Relaxed point defects in K2Cu2TiS4 (P42/mcm)

Each is one defect in a periodic cell, named by the atoms that it adds and removes. Nearby atoms may have rearranged, and its site needn't be the most stable one. Unless it was free, the lattice is the bulk crystal's, which may come from another functional.

One K vacancy (Cu32K31S64Ti16, charge -1), relaxed in r2SCAN:
143
Lattice="-11.0639 -11.0639 0 11.0639 -11.0639 0 0 -11.0639 12.8646" pbc="T T T"
K -1.266 -18.173 0.005
K -1.443 -12.506 0.004
K 4.11 -12.504 0.005
K 9.73 -12.394 0.009
K -7.108 -12.327 0
K -1.443 -6.953 0.004
K 4.104 -6.961 0.005
K 1.429 -4.064 -0.001
S -4.18 -17.924 1.933
S -6.841 -15.26 1.937
S -1.3 -15.269 1.94
S 4.219 -15.264 1.939
S -4.186 -12.382 1.937
S 1.349 -12.389 1.926
S 6.888 -12.387 1.936
S -1.305 -9.732 1.932
S 4.228 -9.736 1.93
S -4.194 -6.86 1.928
S 1.346 -6.852 1.929
S -1.311 -4.196 1.938
S -1.332 -20.791 1.972
S 1.345 -17.899 1.984
S -9.717 -12.406 1.967
S -6.822 -9.74 1.982
Cu -2.746 -22.112 3.237
Ti 0.02 -22.119 3.214
Cu -5.498 -19.362 3.216
Cu 0.024 -19.352 3.231
Cu -8.271 -16.593 3.217
Ti -5.513 -16.596 3.216
Cu -2.738 -16.6 3.217
Cu 2.782 -16.568 3.243
Ti 5.547 -16.597 3.214
Cu -11.034 -13.825 3.232
Cu -5.499 -13.83 3.22
Cu 0.036 -13.825 3.218
Cu 5.568 -13.832 3.211
Cu -8.27 -11.064 3.231
Ti -5.5 -11.068 3.249
Cu -2.733 -11.062 3.218
Ti 0.023 -11.062 3.214
Cu 2.794 -11.067 3.21
Ti 5.549 -11.067 3.217
Cu -5.492 -8.299 3.23
Cu 0.035 -8.298 3.214
Cu -2.744 -5.54 3.204
Ti 0.015 -5.531 3.216
Ti 0.016 -16.583 3.251
S -1.308 -23.451 4.515
S -4.204 -20.801 4.515
S 1.347 -20.797 4.51
S -6.844 -17.928 4.498
S -1.319 -17.919 4.522
S 4.226 -17.918 4.507
S -9.72 -15.283 4.511
S -4.183 -15.271 4.504
S 6.882 -15.273 4.496
S 1.344 -15.245 4.531
S -6.835 -12.404 4.52
S -1.304 -12.39 4.495
S 4.218 -12.4 4.492
S -4.164 -9.734 4.522
S 1.353 -9.737 4.495
S -1.313 -6.869 4.491
K 1.425 -23.553 6.422
K -1.426 -20.7 6.414
K 4.097 -20.7 6.42
K -4.101 -18.025 6.439
K 1.422 -18.032 6.432
K 6.962 -18.026 6.432
K -6.961 -15.163 6.432
K -1.431 -15.16 6.439
K 4.103 -15.164 6.424
K 9.635 -15.159 6.416
K -4.099 -12.493 6.447
K 6.967 -12.496 6.423
K -1.426 -9.64 6.442
K 4.093 -9.641 6.436
K 1.421 -6.973 6.446
K 1.425 -12.493 6.452
S 1.309 -26.312 8.344
S -4.198 -20.806 8.337
S 9.703 -17.918 8.34
S -1.344 -12.391 8.344
S 4.191 -12.405 8.336
S -1.347 -23.455 8.366
S 4.176 -23.459 8.371
S 1.308 -20.796 8.372
S 6.824 -20.803 8.359
S -6.872 -17.922 8.353
S -1.355 -17.929 8.368
S 4.177 -17.924 8.362
S -4.226 -15.268 8.369
S 1.304 -15.283 8.358
S 6.836 -15.268 8.364
S 1.308 -9.737 8.359
Cu 2.739 -27.654 9.631
Ti -0.026 -27.65 9.615
Cu -0.034 -24.892 9.648
Ti -5.541 -22.134 9.612
Cu -2.791 -22.132 9.648
Ti -0.021 -22.128 9.65
Cu 8.272 -22.134 9.634
Cu -5.53 -19.373 9.618
Cu 5.495 -19.364 9.647
Cu 11.026 -19.362 9.637
Ti -5.553 -16.602 9.649
Ti -0.026 -16.599 9.65
Ti 5.507 -16.597 9.648
Cu 8.267 -16.602 9.645
Cu -0.028 -13.835 9.635
Cu 5.492 -13.832 9.646
Cu 2.747 -11.08 9.629
Cu 5.498 -24.898 9.653
Cu 2.736 -22.127 9.653
Ti 5.509 -22.133 9.651
Cu -0.037 -19.363 9.651
Cu -2.796 -16.596 9.653
Cu 2.734 -16.595 9.651
Ti -0.016 -11.065 9.652
S 1.301 -28.974 10.881
S -1.345 -26.341 10.928
S 4.181 -26.343 10.932
S -4.234 -23.453 10.927
S 1.305 -23.458 10.934
S 6.842 -23.462 10.929
S -6.86 -20.805 10.875
S -1.351 -20.804 10.936
S 4.184 -20.807 10.94
S 9.693 -20.804 10.897
S -4.226 -17.932 10.929
S 1.3 -17.925 10.936
S 6.837 -17.933 10.926
S -1.351 -15.267 10.931
S 4.176 -15.268 10.931
S 1.312 -12.42 10.894
K 1.44 -26.253 12.86
K -4.107 -26.23 12.861
K 6.954 -26.232 12.862
K -4.124 -20.687 12.861
K 1.429 -20.694 12.862
K 7.004 -20.695 12.862
K -7.158 -18.22 12.862
